Relaxed surfaces of GeZn15 (P-6m2)

Miller indices refer to the conventional cell with roughly a = 5.2 Å, c = 9.8 Å. A slab's termination, or an adsorbate's site, needn't be the most stable one. Unless it was free, the lattice is the bulk crystal's, which may come from another functional.

A (0001) slab (2 Ge and 30 Zn atoms), relaxed in r2SCAN+rVV10 with the first 16 atoms held:
32
Lattice="5.2054 0 0 -2.6027 4.508 0 0 0 31.4777" pbc="T T F"
Zn 0 0 11.958
Zn -1.293 2.259 11.958
Zn 1.293 2.259 11.958
Zn 0 4.499 11.958
Zn 1.304 0.753 14.365
Zn 3.901 0.753 14.365
Zn 2.603 3.002 14.365
Zn 0 3.005 14.533
Ge 0 0 16.945
Zn 2.603 0.01 16.945
Zn 1.31 2.249 16.945
Zn 3.895 2.249 16.945
Zn 0 3.005 19.357
Zn 1.304 0.753 19.525
Zn 3.901 0.753 19.525
Zn 2.603 3.002 19.525
Ge 0 0 7.169
Zn 2.603 0.004 7.233
Zn 1.305 2.252 7.233
Zn 3.9 2.252 7.233
Zn 1.3 0.751 9.625
Zn 3.905 0.751 9.625
Zn 0 3.005 9.59
Zn 2.603 3.007 9.625
Zn 0 0 21.826
Zn -1.295 2.258 21.801
Zn 1.295 2.258 21.801
Zn 0 4.501 21.801
Zn 1.301 0.751 24.192
Zn 3.904 0.751 24.192
Zn 0 3.005 24.213
Zn 2.603 3.005 24.192

A (10-10) slab (3 Ge and 45 Zn atoms), relaxed in r2SCAN+rVV10 with the first 16 atoms held:
48
Lattice="5.2054 0 0 0 9.9751 0 0 0 25.9709" pbc="T T F"
Zn 0 2.412 11.478
Zn 2.603 2.58 11.481
Zn 2.603 7.395 11.481
Zn 0 7.563 11.478
Zn 1.31 0 12.234
Zn 3.895 0 12.234
Zn 1.293 4.988 12.225
Zn 3.912 4.988 12.225
Zn 1.304 2.58 13.73
Zn 3.901 2.58 13.73
Zn 1.304 7.395 13.73
Zn 3.901 7.395 13.73
Ge 0 0 14.483
Zn 2.603 0 14.473
Zn 0 4.988 14.483
Zn 2.603 4.988 14.493
Zn 1.297 0 7.038
Zn 3.908 0 7.038
Zn 0 2.401 7.018
Zn 2.603 2.421 7.008
Zn 0 7.574 7.018
Zn 2.603 7.554 7.008
Zn 1.298 4.988 7.382
Zn 3.908 4.988 7.382
Zn 1.299 2.603 9.272
Zn 3.906 2.603 9.272
Zn 1.299 7.372 9.272
Zn 3.906 7.372 9.272
Zn 0 0 9.65
Ge 2.603 0 9.701
Zn 0 4.988 9.863
Zn 2.603 4.988 9.851
Zn 0 2.502 16.139
Zn 2.603 2.456 16.106
Zn 0 7.473 16.139
Zn 2.603 7.519 16.106
Zn 1.304 4.988 16.679
Zn 3.901 4.988 16.679
Zn 1.34 0 16.758
Zn 3.866 0 16.758
Zn 1.3 2.559 18.553
Zn 3.905 2.559 18.553
Zn 1.3 7.416 18.553
Zn 3.905 7.416 18.553
Zn 0 4.988 18.935
Zn 2.603 4.988 18.941
Zn 0 0 18.957
Ge 2.603 0 19.152

A (10-11) slab (3 Ge and 45 Zn atoms), relaxed in r2SCAN+rVV10 with the first 20 atoms held:
48
Lattice="5.2054 0 0 2.6027 10.9464 0 0 0 26.2605" pbc="T T F"
Zn 1.299 5.192 11.074
Zn 3.907 5.192 11.074
Zn 2.603 10.669 11.078
Zn 5.205 10.821 11.15
Zn 1.293 1.762 12.819
Zn 3.912 1.762 12.819
Ge 2.603 7.233 12.823
Zn 5.205 7.237 12.814
Zn 2.603 4.262 13.133
Zn 5.205 4.416 13.199
Zn 3.907 9.895 13.2
Zn 6.504 9.895 13.2
Zn 2.603 0.828 14.886
Zn 5.205 0.832 14.877
Zn 3.895 6.303 14.882
Zn 6.515 6.303 14.882
Zn 1.304 3.336 15.182
Zn 3.901 3.336 15.182
Zn 5.205 8.813 15.186
Zn 2.603 8.964 15.258
Zn 5.206 1.729 8.117
Ge 5.205 8.419 8.089
Zn 2.604 1.733 8.158
Zn 2.602 8.497 8.353
Zn 1.299 3.838 8.643
Zn 3.907 3.838 8.641
Zn 3.919 10.63 8.826
Zn 6.493 10.631 8.826
Zn 5.205 6.031 8.866
Zn 2.604 6.046 8.968
Zn 3.929 7.974 10.576
Zn 6.481 7.981 10.577
Zn 2.604 2.783 10.808
Zn 5.204 2.78 10.831
Zn 3.906 10.742 16.814
Zn 6.504 10.742 16.815
Zn 2.603 2.146 17.146
Zn 5.205 2.193 17.144
Zn 2.603 6.19 17.246
Ge 5.206 6.178 17.245
Zn 3.885 8.34 17.925
Zn 6.525 8.34 17.927
Zn 1.333 4.134 18.215
Zn 3.872 4.134 18.215
Zn 5.206 10.235 19.143
Zn 2.602 10.242 19.158
Zn 1.298 1.51 19.349
Zn 3.907 1.51 19.349

A (11-23) slab (6 Ge and 90 Zn atoms), relaxed in r2SCAN+rVV10 with the first 38 atoms held:
96
Lattice="9.0161 0 0 4.508 12.6676 0 0 0 25.7842" pbc="T T F"
Zn 12.021 9.754 10.513
Zn 7.51 9.886 10.616
Ge 4.508 6.251 11.075
Zn 9.026 6.251 11.075
Zn 6.767 12.589 11.069
Zn 11.275 12.579 11.082
Zn 7.51 2.615 11.535
Zn 3.005 2.747 11.638
Zn 5.261 9.086 11.639
Zn 9.769 9.083 11.643
Zn 6.757 5.443 12.107
Zn 2.249 5.454 12.093
Zn 4.499 11.782 12.1
Zn 9.016 11.782 12.1
Zn 0.753 1.811 12.562
Zn 5.261 1.814 12.557
Zn 7.513 8.15 12.562
Zn 3.002 8.282 12.666
Zn 4.518 4.646 13.125
Ge 9.016 4.646 13.125
Zn 6.767 10.975 13.131
Zn 11.275 10.985 13.118
Zn 3.002 1.01 13.584
Zn 7.513 1.142 13.687
Zn 5.261 7.478 13.693
Zn 9.769 7.482 13.688
Zn 6.757 3.849 14.143
Zn 4.508 10.178 14.15
Zn 9.007 10.178 14.15
Zn 2.249 3.839 14.157
Zn 0.753 0.21 14.607
Zn 5.261 0.206 14.611
Zn 3.005 6.546 14.612
Zn 7.51 6.678 14.715
Ge 4.508 3.042 15.174
Zn 9.026 3.042 15.174
Zn 6.767 9.381 15.168
Zn 11.275 9.371 15.181
Ge 4.642 9.821 6.996
Zn 4.651 7.235 7.521
Zn 2.328 3.362 7.609
Zn 6.91 0.881 7.692
Zn 6.826 3.403 7.66
Zn 4.623 4.666 7.674
Zn 2.437 5.984 7.708
Zn 9.138 9.693 7.687
Zn 4.695 12.329 7.667
Zn 9.207 12.299 7.733
Zn 4.604 2.163 7.844
Zn 9.109 2.193 7.844
Zn 9.181 4.705 7.792
Zn 6.828 5.994 7.791
Zn 6.99 11.062 7.758
Zn 11.501 8.534 7.913
Zn 6.788 8.581 8.053
Zn 11.516 11.035 8.058
Zn 2.373 0.886 8.382
Ge 9.172 7.216 8.395
Zn 5.205 10.648 9.651
Zn 3.071 4.518 9.819
Zn 7.575 4.518 9.86
Zn 9.762 10.897 9.883
Zn 8.996 0.813 10.107
Zn 4.45 0.877 10.125
Zn 6.727 7.227 10.192
Zn 11.216 7.271 10.182
Zn 5.342 3.337 10.275
Zn 9.852 3.321 10.255
Zn 9.791 5.686 15.544
Zn 7.557 12.021 15.542
Zn 12.069 11.979 15.542
Zn 5.299 5.666 15.611
Zn 6.744 1.947 15.915
Zn 4.49 8.314 15.915
Zn 9.017 8.376 15.943
Zn 2.132 1.951 16.011
Zn 5.427 11.994 17.205
Zn 7.672 5.665 17.337
Zn 9.956 12.013 17.315
Zn 10.014 4.254 17.632
Zn 7.721 10.618 17.688
Zn 5.457 4.324 17.819
Zn 12.243 10.672 17.781
Zn 7.742 0.573 17.945
Zn 7.757 3.157 17.92
Zn 3.184 5.639 17.902
Zn 9.962 6.894 17.929
Zn 3.252 0.542 17.967
Zn 5.428 6.901 18.006
Zn 5.491 9.493 17.981
Zn 10.016 9.525 17.984
Zn 3.275 3.115 18.12
Zn 7.636 8.136 18.088
Zn 3.147 8.178 18.087
Zn 5.464 1.803 18.168
Ge 1.009 1.784 18.533

A (11-20) slab (6 Ge and 90 Zn atoms), relaxed in r2SCAN+rVV10:
96
Lattice="9.0161 0 0 0 9.9751 0 0 0 29.5727" pbc="T T F"
Zn 1.977 0 7.02
Zn 0.826 2.452 7.147
Zn 0.826 7.523 7.147
Zn 2.119 4.988 7.168
Zn 8.588 0 7.526
Ge 4.268 0 8.03
Zn 8.825 4.988 8.008
Zn 3.13 2.598 8.071
Zn 3.13 7.378 8.071
Zn 7.624 2.433 8.306
Zn 4.374 4.988 8.334
Zn 7.624 7.542 8.306
Zn 6.561 0 9.006
Zn 5.32 2.597 9.371
Zn 6.706 4.988 9.359
Zn 5.32 7.378 9.371
Zn 2.209 0 9.603
Zn 0.869 2.646 9.715
Zn 0.869 7.329 9.715
Zn 2.176 4.988 9.755
Ge 8.859 0 10.455
Zn 4.5 0 10.738
Zn 3.117 2.447 10.844
Zn 3.117 7.528 10.844
Zn 7.577 2.577 10.888
Zn 4.495 4.988 10.91
Zn 8.925 4.988 10.852
Zn 7.577 7.398 10.888
Zn 6.76 0 11.978
Zn 2.218 0 12.134
Zn 5.33 2.508 12.095
Zn 6.751 4.988 12.137
Zn 5.33 7.468 12.095
Zn 0.85 2.536 12.257
Zn 2.232 4.988 12.257
Zn 0.85 7.439 12.257
Zn 9.01 0 13.32
Ge 4.519 0 13.477
Zn 7.578 2.339 13.47
Zn 3.099 2.576 13.51
Zn 4.527 4.988 13.476
Zn 8.975 4.988 13.514
Zn 3.099 7.399 13.51
Zn 7.578 7.636 13.47
Zn 2.253 0 14.789
Zn 6.761 0 14.783
Zn 0.833 2.554 14.821
Zn 5.341 2.554 14.751
Zn 2.247 4.988 14.819
Zn 6.755 4.988 14.754
Zn 0.833 7.421 14.821
Zn 5.341 7.421 14.751
Ge 0.011 0 16.096
Zn 3.07 2.339 16.103
Zn 7.607 2.576 16.062
Zn 0.019 4.988 16.096
Zn 4.467 4.988 16.058
Zn 7.607 7.399 16.062
Zn 3.07 7.636 16.103
Zn 4.502 0 16.253
Zn 5.358 2.536 17.315
Zn 6.74 4.988 17.316
Zn 5.358 7.439 17.315
Zn 6.726 0 17.438
Zn 2.243 4.988 17.436
Zn 0.822 2.508 17.478
Zn 0.822 7.468 17.478
Zn 2.252 0 17.595
Zn 7.625 2.447 18.729
Zn 3.069 2.577 18.685
Zn 4.417 4.988 18.721
Zn 9.003 4.988 18.663
Zn 3.069 7.398 18.685
Zn 7.625 7.528 18.729
Zn 9.008 0 18.834
Ge 4.351 0 19.117
Zn 6.684 4.988 19.817
Zn 5.377 2.646 19.858
Zn 5.377 7.329 19.858
Zn 6.717 0 19.97
Zn 0.812 2.597 20.202
Zn 2.198 4.988 20.213
Zn 0.812 7.378 20.202
Zn 2.053 0 20.566
Zn 8.882 4.988 21.239
Zn 3.116 2.433 21.267
Zn 3.116 7.542 21.267
Ge 8.776 0 21.542
Zn 7.638 2.598 21.501
Zn 7.638 7.378 21.501
Zn 4.317 4.988 21.565
Zn 4.08 0 22.047
Zn 5.334 2.452 22.425
Zn 6.627 4.988 22.405
Zn 5.334 7.523 22.425
Zn 6.485 0 22.552

A (20-21) slab (5 Ge and 75 Zn atoms), relaxed in r2SCAN+rVV10 with the first 32 atoms held:
80
Lattice="5.2054 0 0 2.6027 20.4531 0 0 0 24.044" pbc="T T F"
Zn 1.299 6.385 10.265
Zn 3.907 6.385 10.265
Zn 5.205 16.611 10.27
Zn 2.603 16.775 10.304
Zn 2.603 3.871 10.469
Zn 5.205 3.869 10.478
Zn 3.896 14.099 10.464
Zn 6.515 14.099 10.464
Zn 5.205 1.028 11.367
Zn 2.603 1.191 11.407
Zn 3.907 11.419 11.403
Zn 6.504 11.419 11.403
Ge 2.603 8.736 11.568
Zn 5.205 8.738 11.559
Zn 3.913 18.962 11.573
Zn 6.498 18.962 11.573
Zn 2.603 5.888 12.469
Zn 5.205 6.052 12.502
Zn 3.907 16.115 12.464
Zn 6.504 16.115 12.464
Zn 1.293 3.376 12.663
Zn 3.912 3.376 12.663
Zn 2.603 13.601 12.668
Zn 5.205 13.599 12.677
Zn 1.304 0.695 13.601
Zn 3.901 0.695 13.601
Zn 5.205 10.758 13.566
Zn 2.603 10.921 13.606
Zn 1.31 8.238 13.772
Zn 3.895 8.238 13.772
Ge 2.603 18.466 13.767
Zn 5.205 18.468 13.757
Ge 5.206 10.022 6.82
Zn 5.205 2.282 7.02
Zn 2.603 2.275 7.091
Zn 1.27 0.076 7.205
Zn 3.935 0.076 7.203
Zn 2.604 10.201 7.239
Zn 3.945 12.399 7.212
Zn 6.466 12.398 7.211
Zn 5.206 6.553 7.944
Zn 1.298 4.334 7.965
Zn 3.908 4.333 7.965
Zn 2.602 6.568 7.983
Zn 5.206 14.487 7.98
Zn 3.885 16.688 7.951
Zn 6.529 16.689 7.951
Zn 2.604 14.45 8.076
Ge 5.207 18.845 8.549
Zn 1.295 8.686 8.858
Zn 3.91 8.684 8.861
Zn 2.602 19.273 9.196
Zn 5.205 11.018 9.293
Zn 1.296 1.82 9.359
Zn 3.908 1.821 9.359
Zn 2.604 11.933 9.373
Zn 1.293 5.409 14.683
Zn 3.913 5.426 14.686
Zn 3.909 12.965 14.734
Zn 6.501 12.963 14.736
Zn 2.603 2.893 14.762
Zn 5.205 2.856 14.753
Zn 2.601 7.518 16.001
Zn 1.315 10.234 15.964
Zn 3.891 10.234 15.961
Zn 2.603 0.586 16.148
Ge 5.205 7.915 16.133
Zn 3.899 18.821 16.142
Zn 6.511 18.821 16.135
Zn 5.205 0.604 16.249
Zn 5.205 16.654 16.526
Zn 2.604 16.662 16.601
Zn 2.604 4.988 16.934
Zn 5.206 5.004 16.924
Zn 3.897 14.503 16.949
Zn 6.515 14.503 16.945
Zn 2.604 12.27 16.971
Zn 5.205 12.303 16.974
Zn 1.306 2.749 17.076
Zn 3.9 2.748 17.076

A (20-23) slab (6 Ge and 90 Zn atoms), relaxed in r2SCAN+rVV10 with the first 40 atoms held:
96
Lattice="5.2054 0 0 2.6027 24.102 0 0 0 25.1303" pbc="T T F"
Zn 2.603 2.747 10.701
Zn 3.901 14.8 10.697
Zn 6.51 14.8 10.697
Zn 5.205 2.887 10.793
Ge 2.603 5.727 10.903
Zn 5.205 5.733 10.894
Zn 3.895 17.775 10.907
Zn 6.515 17.775 10.907
Zn 5.205 20.197 11.634
Zn 1.299 8.285 11.727
Zn 3.907 8.285 11.727
Zn 2.603 20.334 11.731
Zn 1.31 11.123 11.832
Zn 3.896 11.123 11.832
Zn 2.603 23.171 11.836
Zn 5.205 23.166 11.843
Zn 1.304 1.485 12.563
Zn 3.901 1.485 12.563
Zn 5.205 13.533 12.567
Zn 2.603 13.673 12.659
Zn 1.31 4.46 12.773
Zn 3.895 4.46 12.773
Zn 2.603 16.519 12.76
Ge 5.205 16.513 12.768
Zn 5.205 6.881 13.5
Zn 2.603 7.018 13.597
Zn 3.901 19.072 13.593
Zn 6.51 19.072 13.593
Zn 2.603 9.856 13.701
Zn 5.205 9.85 13.709
Zn 3.912 21.909 13.697
Zn 6.499 21.909 13.697
Zn 5.205 0.217 14.433
Zn 3.907 12.271 14.429
Zn 6.504 12.271 14.429
Zn 2.603 0.358 14.524
Zn 2.603 3.203 14.626
Ge 5.205 3.198 14.634
Zn 3.913 15.246 14.638
Zn 6.498 15.246 14.638
Ge 5.207 9.362 7.058
Zn 2.604 9.359 7.214
Zn 3.907 20.595 7.45
Zn 6.503 20.592 7.45
Zn 2.603 1.25 7.791
Zn 5.207 1.218 7.778
Zn 5.205 22.8 7.946
Zn 1.314 11.412 8.01
Zn 3.897 11.413 8.009
Zn 3.915 14.001 8.044
Zn 6.494 14.001 8.041
Zn 2.602 22.753 7.953
Zn 2.603 5.488 8.172
Zn 5.207 5.483 8.222
Zn 1.292 3.334 8.397
Zn 3.915 3.335 8.404
Zn 2.601 16.084 8.543
Ge 2.604 18.539 8.531
Zn 1.297 7.618 8.712
Zn 3.912 7.619 8.709
Zn 5.204 16.196 8.919
Zn 5.206 19.074 9.076
Zn 5.207 9.67 9.85
Zn 1.3 0.34 9.929
Zn 3.906 0.332 9.924
Zn 2.604 9.659 9.93
Zn 2.604 12.527 10.028
Zn 5.205 12.554 10.005
Zn 3.905 21.649 10.006
Zn 6.506 21.65 10.004
Zn 1.297 5.702 15.43
Zn 3.908 5.697 15.43
Zn 1.299 8.475 15.419
Zn 3.906 8.477 15.422
Zn 2.603 17.626 15.464
Zn 5.205 17.667 15.589
Zn 5.205 21.891 16.041
Zn 2.603 21.869 16.104
Zn 3.901 19.724 16.341
Zn 6.509 19.724 16.34
Zn 5.206 10.953 16.352
Zn 5.203 13.767 16.41
Zn 2.601 11.131 16.513
Zn 3.891 23.958 16.763
Zn 6.519 23.956 16.764
Zn 1.313 2.352 16.948
Ge 2.6 13.793 16.875
Zn 3.893 2.35 16.952
Zn 3.928 16.049 17.204
Zn 6.482 16.05 17.201
Zn 2.602 4.527 17.373
Zn 5.206 4.531 17.432
Zn 2.603 7.2 17.448
Zn 5.205 7.2 17.444
Zn 1.305 9.395 17.961
Zn 3.9 9.395 17.961

A (10-11) slab (3 Ge and 45 Zn atoms), relaxed in r2SCAN+rVV10 with the first 16 atoms held:
48
Lattice="5.2054 0 0 2.6027 10.9464 0 0 0 24.6" pbc="T T F"
Zn 1.293 1.762 11.083
Zn 3.912 1.762 11.083
Ge 2.603 7.233 11.087
Zn 5.205 7.237 11.078
Zn 2.603 4.262 11.397
Zn 5.205 4.416 11.463
Zn 3.907 9.895 11.464
Zn 6.504 9.895 11.464
Zn 2.603 0.828 13.15
Zn 5.205 0.832 13.141
Zn 3.895 6.303 13.146
Zn 6.515 6.303 13.146
Zn 1.304 3.336 13.446
Zn 3.901 3.336 13.446
Zn 5.205 8.813 13.45
Zn 2.603 8.964 13.522
Ge 5.203 10.333 6.515
Zn 1.292 3.872 6.927
Zn 3.913 3.871 6.931
Zn 2.601 10.294 6.898
Zn 2.602 6.02 7.194
Zn 5.205 6.045 7.165
Zn 3.91 8.189 7.222
Zn 6.497 8.191 7.224
Zn 1.294 1.381 7.584
Zn 3.907 1.374 7.599
Zn 2.602 2.997 9.142
Zn 5.206 3.025 9.184
Zn 5.205 10.407 9.262
Zn 3.906 5.488 9.437
Zn 6.503 5.486 9.435
Zn 2.604 10.915 9.52
Zn 2.603 5.049 15.022
Ge 5.206 5.106 15.013
Zn 1.304 0.057 15.176
Zn 3.901 0.057 15.176
Zn 2.602 2.437 15.604
Zn 5.206 2.435 15.642
Zn 3.909 8.45 15.988
Zn 6.503 8.454 15.996
Zn 2.603 6.551 17.193
Zn 5.205 6.56 17.233
Zn 1.306 4.287 17.425
Zn 3.898 4.288 17.427
Zn 2.602 10.4 17.396
Zn 5.207 10.381 17.423
Zn 1.308 1.649 17.797
Zn 3.898 1.652 17.798

A (20-21) slab (5 Ge and 75 Zn atoms), relaxed in r2SCAN+rVV10 with the first 32 atoms held:
80
Lattice="5.2054 0 0 2.6027 20.4531 0 0 0 24.0423" pbc="T T F"
Zn 1.304 0.695 10.306
Zn 3.901 0.695 10.306
Zn 5.205 10.758 10.271
Zn 2.603 10.921 10.311
Zn 1.31 8.238 10.477
Zn 3.895 8.238 10.477
Ge 2.603 18.466 10.472
Zn 5.205 18.468 10.462
Zn 1.304 5.392 11.367
Zn 3.901 5.392 11.367
Zn 2.603 15.617 11.372
Zn 5.205 15.782 11.406
Zn 2.603 2.876 11.58
Zn 5.205 2.878 11.571
Zn 3.912 13.105 11.566
Zn 6.499 13.105 11.566
Zn 2.603 0.035 12.469
Zn 5.205 0.197 12.509
Zn 3.901 10.425 12.504
Zn 6.51 10.425 12.504
Zn 2.603 7.745 12.66
Ge 5.205 7.743 12.67
Zn 3.895 17.968 12.675
Zn 6.515 17.968 12.675
Zn 5.205 4.894 13.57
Zn 2.603 5.058 13.604
Zn 3.901 15.122 13.566
Zn 6.51 15.122 13.566
Zn 1.31 2.382 13.765
Zn 3.896 2.382 13.765
Zn 2.603 12.605 13.779
Zn 5.205 12.607 13.77
Zn 2.602 16.37 6.898
Zn 5.205 16.379 6.866
Zn 2.602 4.565 7.15
Zn 1.286 6.792 7.121
Zn 3.918 6.79 7.121
Zn 3.902 14.147 7.122
Zn 6.505 14.147 7.12
Zn 5.206 4.552 7.161
Zn 3.908 18.532 7.466
Zn 6.503 18.534 7.459
Zn 1.305 2.403 7.638
Zn 3.901 2.405 7.645
Zn 5.206 0.235 8.014
Zn 2.602 0.211 8.073
Ge 2.603 9.027 8.078
Zn 5.205 8.997 8.072
Zn 3.92 11.544 8.052
Zn 6.495 11.553 8.05
Zn 3.901 16.205 9.232
Zn 6.508 16.209 9.232
Zn 2.603 6.149 9.347
Zn 2.603 13.599 9.343
Zn 5.205 6.159 9.36
Zn 5.205 13.682 9.372
Ge 5.203 17.047 14.716
Zn 1.329 6.961 14.768
Zn 3.875 6.964 14.77
Zn 2.602 16.988 14.759
Zn 2.601 10.364 15.005
Zn 5.204 10.383 15.018
Zn 1.306 0.153 15.095
Zn 3.899 0.153 15.099
Zn 5.206 2.338 16.039
Zn 3.907 12.643 16.011
Zn 6.503 12.641 16.01
Zn 2.603 2.376 16.054
Zn 1.3 4.595 16.16
Zn 3.908 4.592 16.157
Zn 1.293 8.898 16.62
Zn 3.91 8.898 16.622
Zn 2.602 19.001 16.578
Zn 5.206 19.017 16.6
Zn 2.602 14.758 16.653
Zn 5.205 14.71 16.83
Zn 5.205 6.696 17.028
Zn 3.907 16.907 17.207
Zn 6.503 16.903 17.203
Ge 2.603 6.749 17.396

A (11-23) slab (6 Ge and 90 Zn atoms), relaxed in r2SCAN+rVV10 with the first 36 atoms held:
96
Lattice="9.0161 0 0 4.508 12.6676 0 0 0 27.1553" pbc="T T F"
Ge 4.508 6.251 11.528
Zn 9.026 6.251 11.528
Zn 6.767 12.589 11.522
Zn 11.275 12.579 11.535
Zn 7.51 2.615 11.987
Zn 3.005 2.747 12.091
Zn 5.261 9.086 12.092
Zn 9.769 9.083 12.096
Zn 2.249 5.454 12.546
Zn 6.757 5.443 12.56
Zn 4.499 11.782 12.553
Zn 9.016 11.782 12.553
Zn 0.753 1.811 13.014
Zn 5.261 1.814 13.01
Zn 7.513 8.15 13.015
Zn 3.002 8.282 13.118
Zn 4.518 4.646 13.578
Ge 9.016 4.646 13.578
Zn 6.767 10.975 13.584
Zn 11.275 10.985 13.571
Zn 3.002 1.01 14.037
Zn 7.513 1.142 14.14
Zn 5.261 7.478 14.145
Zn 9.769 7.482 14.141
Zn 2.249 3.839 14.609
Zn 6.757 3.849 14.596
Zn 4.508 10.178 14.602
Zn 9.007 10.178 14.602
Zn 0.753 0.21 15.059
Zn 5.261 0.206 15.064
Zn 3.005 6.546 15.065
Zn 7.51 6.678 15.168
Ge 4.508 3.042 15.627
Zn 9.026 3.042 15.627
Zn 6.767 9.381 15.621
Zn 11.275 9.371 15.634
Zn 2.978 0.876 7.705
Zn 2.856 3.478 7.839
Ge 5.106 9.82 7.753
Zn 9.527 2.298 8.076
Zn 5.173 12.436 8.097
Zn 2.84 6.09 8.281
Zn 7.341 0.987 8.422
Zn 5.088 2.233 8.375
Zn 9.698 12.339 8.423
Zn 9.611 4.759 8.557
Zn 11.857 8.643 8.584
Zn 5.074 4.754 8.67
Zn 7.431 11.186 8.704
Zn 5.01 7.296 8.848
Zn 11.943 11.166 8.787
Ge 9.452 7.278 8.903
Zn 7.138 8.609 9.093
Zn 7.382 3.45 9.24
Zn 9.644 9.932 9.462
Zn 7.119 6.04 9.743
Zn 2.266 1.83 9.92
Zn 5.244 10.803 10.237
Zn 2.921 4.463 10.272
Zn 8.935 0.891 10.537
Zn 4.531 0.899 10.653
Zn 11.246 7.336 10.759
Zn 9.608 3.528 10.928
Zn 5.337 3.496 10.977
Zn 11.982 9.922 11.105
Zn 7.575 10.017 11.201
Zn 11.97 11.969 16.013
Zn 7.576 12.057 16.094
Zn 9.614 5.726 16.236
Zn 5.31 5.902 16.205
Zn 2.238 1.947 16.378
Zn 8.916 8.355 16.554
Zn 4.514 8.486 16.633
Zn 5.256 11.051 16.848
Zn 2.955 4.867 16.9
Zn 11.261 7.48 17.224
Zn 7.305 3.404 17.534
Zn 9.759 12.126 17.705
Zn 7.481 5.998 17.939
Zn 5.183 2.057 18.239
Zn 7.404 0.819 18.277
Ge 9.627 2.169 18.296
Zn 5.195 4.622 18.466
Zn 7.467 10.917 18.455
Zn 12.049 10.956 18.59
Zn 3.023 0.75 18.652
Zn 9.734 4.671 18.692
Zn 9.82 9.684 18.67
Zn 5.198 7.128 18.841
Zn 7.47 8.43 18.792
Zn 3.013 3.287 18.903
Zn 5.276 9.662 19.029
Zn 5.212 12.341 19.078
Zn 9.642 7.124 19.191
Zn 2.965 5.898 19.342
Zn 3.036 8.51 19.375

A (21-30) slab (6 Ge and 90 Zn atoms), relaxed in r2SCAN+rVV10 with the first 48 atoms held:
96
Lattice="9.9751 0 0 0 13.7723 0 0 0 25.305" pbc="T T F"
Zn 2.58 2.463 10.374
Zn 7.395 2.463 10.374
Zn 2.58 9.344 10.378
Zn 7.395 9.344 10.378
Ge 0 0.984 10.659
Zn 4.988 0.984 10.659
Zn 0 7.876 10.666
Zn 4.988 7.864 10.652
Zn 2.58 4.917 11.224
Zn 7.395 4.917 11.224
Zn 2.412 11.805 11.227
Zn 7.563 11.805 11.227
Zn 0 3.446 11.501
Zn 4.988 3.44 11.52
Zn 0 10.319 11.512
Zn 4.988 10.338 11.509
Zn 2.58 0.491 12.082
Zn 7.395 0.491 12.082
Zn 2.58 7.381 12.078
Zn 7.395 7.381 12.078
Ge 0 5.902 12.363
Zn 4.988 5.902 12.363
Zn 0 12.795 12.37
Zn 4.988 12.782 12.355
Zn 2.412 2.951 12.93
Zn 7.563 2.951 12.93
Zn 2.58 9.835 12.928
Zn 7.395 9.835 12.928
Zn 0 1.466 13.216
Zn 4.988 1.485 13.213
Zn 0 8.365 13.205
Zn 4.988 8.359 13.223
Zn 2.58 5.409 13.786
Zn 7.395 5.409 13.786
Zn 2.58 12.3 13.782
Zn 7.395 12.3 13.782
Zn 0 3.941 14.074
Zn 4.988 3.929 14.059
Ge 0 10.821 14.066
Zn 4.988 10.821 14.066
Zn 2.58 0.982 14.632
Zn 7.395 0.982 14.632
Zn 2.412 7.87 14.634
Zn 7.563 7.87 14.634
Zn 0 6.384 14.92
Zn 4.988 6.404 14.917
Zn 0 13.284 14.909
Zn 4.988 13.277 14.927
Zn 2.463 13.305 7.161
Zn 7.512 13.305 7.161
Zn 4.988 12.02 7.391
Zn 0 12.128 7.391
Zn 0 0.866 7.467
Zn 4.988 0.733 7.738
Zn 2.451 1.998 7.868
Zn 7.524 1.998 7.868
Zn 0 3.236 8.416
Zn 2.576 11.196 8.546
Zn 7.399 11.196 8.546
Zn 4.988 3.092 8.692
Zn 2.465 4.445 8.685
Zn 7.51 4.445 8.685
Ge 0 9.907 8.875
Zn 4.988 9.945 8.976
Zn 0 5.569 9.431
Zn 4.988 5.524 9.505
Zn 2.494 6.858 9.553
Zn 7.481 6.858 9.553
Zn 2.611 13.768 9.626
Zn 7.364 13.768 9.626
Zn 0 12.347 9.882
Zn 4.988 12.386 9.894
Zn 2.625 10.218 15.404
Zn 7.35 10.218 15.404
Zn 2.566 3.367 15.719
Zn 7.409 3.367 15.719
Zn 0 8.824 15.696
Zn 4.988 8.851 15.669
Zn 4.988 2 15.752
Ge 0 2.005 15.877
Zn 2.465 12.698 16.301
Zn 7.51 12.698 16.301
Zn 2.605 5.803 16.53
Zn 7.37 5.803 16.53
Zn 4.988 4.422 16.617
Zn 0 4.485 16.592
Zn 4.988 11.567 16.85
Zn 0 11.79 17.019
Zn 4.988 6.884 17.43
Zn 2.595 8.214 17.399
Zn 7.38 8.214 17.399
Ge 0 6.883 17.541
Zn 2.452 10.676 17.877
Zn 7.523 10.676 17.877
Zn 4.988 9.406 18.131
Zn 0 9.504 18.101
